Relaxed structures: Pnma Ba3GeO(010) on I-4 Cu2ZnSnS4(001)

1 cell of Ba3GeO(010) on 2 of Cu2ZnSnS4(001), with [001] along [110]; the film is strained by +1.6% and +0.6% in the plane and −0.8% along its normal. The learned potential PET-MAD placed the film on the substrate, for up to three pairs of terminations. DFT then relaxed up to 6 Å on each side of the interface, with the rest of the substrate held and the rest of the film rigid, and the same atoms of each slab alone.

The strained slab of Pnma Ba3GeO(010) alone (30 Ba, 10 Ge and 10 O atoms), relaxed in r2SCAN+rVV10:
50
Lattice="5.3958 5.3958 0 -5.3958 5.3958 0 0 0 40.32" pbc="T T F"
O 2.089 3.018 7.25
Ba -1.138 7.706 7.34
Ba 1.97 5.307 7.433
Ba 1.016 2.269 9.38
Ge 4.455 5.021 9.542
Ba -3.298 3.349 9.587
Ge -0.727 5.362 9.631
Ba 2.046 5.434 11.768
Ba -1.034 7.81 11.786
O 1.773 8.226 12.101
O 1.674 2.731 12.201
Ba -0.974 3.168 12.594
Ba -4.051 5.481 12.597
Ba 2.189 3.104 14.851
Ge -1.168 5.612 14.851
Ge 4.288 5.694 14.852
Ba 1.411 7.703 14.853
Ba -0.974 3.17 17.11
Ba -4.055 5.48 17.109
O 1.722 2.782 17.506
O 1.725 8.178 17.507
Ba 2.105 5.48 17.906
Ba -0.978 7.797 17.902
Ba 1.252 2.463 20.16
Ge 4.556 5.261 20.16
Ge -0.779 5.356 20.161
Ba 2.038 8.654 20.16
Ba 2.104 5.481 22.415
Ba -0.976 7.799 22.419
O 1.721 2.782 22.814
O 1.726 8.178 22.813
Ba -0.974 3.168 23.209
Ba -4.051 5.481 23.213
Ba 2.189 3.104 25.467
Ge -1.168 5.612 25.466
Ge 4.288 5.694 25.468
Ba 1.411 7.703 25.468
Ba -0.974 3.17 27.726
Ba -4.055 5.48 27.724
O 1.673 2.714 28.119
O 1.784 8.215 28.207
Ba -1.028 7.787 28.537
Ba 2.074 5.428 28.557
Ba -3.3 3.384 30.744
Ge -0.716 5.351 30.675
Ge 4.481 5.016 30.759
Ba 0.996 2.265 30.941
Ba 1.986 5.297 32.867
O 2.099 2.998 33.032
Ba -1.118 7.723 32.971

The interface (30 Ba, 20 Cu, 10 Ge, 10 O, 40 S, 10 Sn and 10 Zn atoms), relaxed in r2SCAN+rVV10:
130
Lattice="5.3958 5.3958 0 -5.3958 5.3958 0 0 0 67.2" pbc="T T F"
Cu 2.668 2.717 7.128
Zn 0.033 10.752 7.3
S -1.291 3.991 7.688
S 1.276 6.786 7.683
S 1.306 1.464 8.083
S -1.312 9.31 8.079
Cu -0.228 2.874 9.3
Sn -2.445 5.202 9.275
Sn 2.458 5.595 9.265
Cu 0.237 7.917 9.297
S -1.304 1.371 10.671
S 1.247 4.002 10.669
S -1.238 6.794 10.675
S 1.303 9.428 10.667
Zn 2.698 2.699 11.949
Zn -2.701 2.701 11.977
Cu 0.001 5.392 11.992
Cu 5.391 5.397 11.96
S -1.393 4.125 13.268
S 4.003 4.125 13.268
S -4.003 6.666 13.268
S 1.393 6.666 13.268
Sn 0 2.698 14.66
Cu -2.698 5.396 14.66
Cu 2.698 5.396 14.66
Sn 0 8.094 14.66
S -3.968 4.091 16.053
S 1.427 4.091 16.053
S -1.427 6.701 16.053
S 3.968 6.701 16.053
Zn 0 0 17.352
Cu -2.698 2.698 17.352
Cu 2.698 2.698 17.352
Zn 0 5.396 17.352
S 1.305 1.427 18.652
S -1.305 3.968 18.652
S 1.305 6.823 18.652
S -1.305 9.364 18.652
Cu 0 2.698 20.045
Sn -2.698 5.396 20.045
Sn 2.698 5.396 20.045
Cu 0 8.094 20.045
S -1.27 1.393 21.437
S 1.27 4.003 21.437
S -1.27 6.789 21.437
S 1.27 9.399 21.437
Cu 0 0 22.737
Zn -2.698 2.698 22.737
Zn 2.698 2.698 22.737
Cu 0 5.396 22.737
S -1.393 4.125 24.037
S 4.003 4.125 24.037
S -4.003 6.666 24.037
S 1.393 6.666 24.037
Sn 0 2.698 25.429
Cu -2.698 5.396 25.429
Cu 2.698 5.396 25.429
Sn 0 8.094 25.429
S -3.968 4.091 26.822
S 1.427 4.091 26.822
S -1.427 6.701 26.822
S 3.968 6.701 26.822
Zn -0.013 5.389 28.086
Cu -2.7 8.089 28.098
Cu 2.664 8.08 28.142
Zn 0.013 10.767 28.205
S 1.361 1.416 29.406
S -1.3 3.98 29.352
S 1.134 6.94 29.464
S -1.293 9.232 29.51
Sn 2.571 5.382 30.591
Cu 0.227 2.942 30.698
Sn -2.181 5.814 30.786
Cu -0.436 7.714 31.215
S -1.125 1.293 31.663
S 1.244 4.317 32.331
S -3.468 4.419 32.481
Zn -1.907 2.959 33.036
S -0.525 7.433 33.517
Ba 1.635 1.743 33.983
Ba 4.002 5.079 34.171
Cu 0.671 5.664 34.334
O -0.892 2.219 34.443
Ba -1.397 3.325 36.464
Ge 1.543 5.113 36.54
Ba -0.506 7.709 36.544
Ge -4.019 5.303 36.989
Ba 1.633 2.493 38.841
Ba 3.968 5.475 38.818
O -1.091 2.728 39.305
O -1.077 8.102 39.287
Ba -0.746 5.412 39.642
Ba 1.567 8.489 39.645
Ba -0.81 2.249 41.9
Ge -3.615 5.546 41.9
Ge 1.698 5.606 41.899
Ba -1.606 8.423 41.901
Ba -0.744 5.412 44.159
Ba 1.566 8.494 44.157
O -1.132 2.716 44.554
O -1.132 8.109 44.555
Ba 3.883 5.417 44.95
Ba 1.566 2.333 44.954
Ba -1.451 3.186 47.208
Ge 1.442 5.217 47.209
Ge -4.049 5.278 47.208
Ba -0.656 7.796 47.208
Ba 1.567 2.334 49.464
Ba 3.885 5.415 49.467
O -1.132 2.718 49.862
O -1.132 8.108 49.861
Ba -0.746 5.412 50.258
Ba 1.567 8.489 50.261
Ba -0.81 2.249 52.515
Ge -3.615 5.546 52.516
Ge 1.698 5.606 52.515
Ba -1.606 8.423 52.517
Ba -0.744 5.412 54.774
Ba 1.566 8.494 54.772
O -1.2 2.766 55.167
O -1.095 8.05 55.256
Ba 1.514 2.364 55.605
Ba 3.873 5.466 55.585
Ge 1.437 5.155 57.723
Ge -4.294 5.353 57.807
Ba -0.53 7.739 57.792
Ba -1.649 3.443 57.99
Ba 1.383 2.453 59.916
Ba 3.809 5.557 60.019
O -0.916 2.339 60.08
